Relaxed structures: InAs/InP on In0.5Al0.5As(001)

Each layer is strained to the substrate's lattice, and an alloy is one quasirandom cell.

A superlattice of the two layers (As6In12P6), relaxed in r2SCAN:
24
Lattice="4.155 0 0 0 4.155 0 0 0 36.644" pbc="T T T"
In 0 0 0.773
As 2.078 0 2.353
In 2.078 2.077 3.934
As 0 2.077 5.515
In 0 0 7.096
As 2.078 0 8.677
In 2.078 2.077 10.256
As 0 2.077 11.835
In 0 0 13.414
As 2.078 0 14.99
In 2.078 2.077 16.566
As 0 2.077 18.143
In 0 0 19.718
P 2.077 0 21.192
In 2.077 2.077 22.665
P 0 2.078 24.137
In 0 0 25.609
P 2.077 0 27.082
In 2.077 2.078 28.556
P 0 2.078 30.031
In 0 0 31.506
P 2.077 0 32.982
In 2.077 2.078 34.46
P 0 2.078 35.936
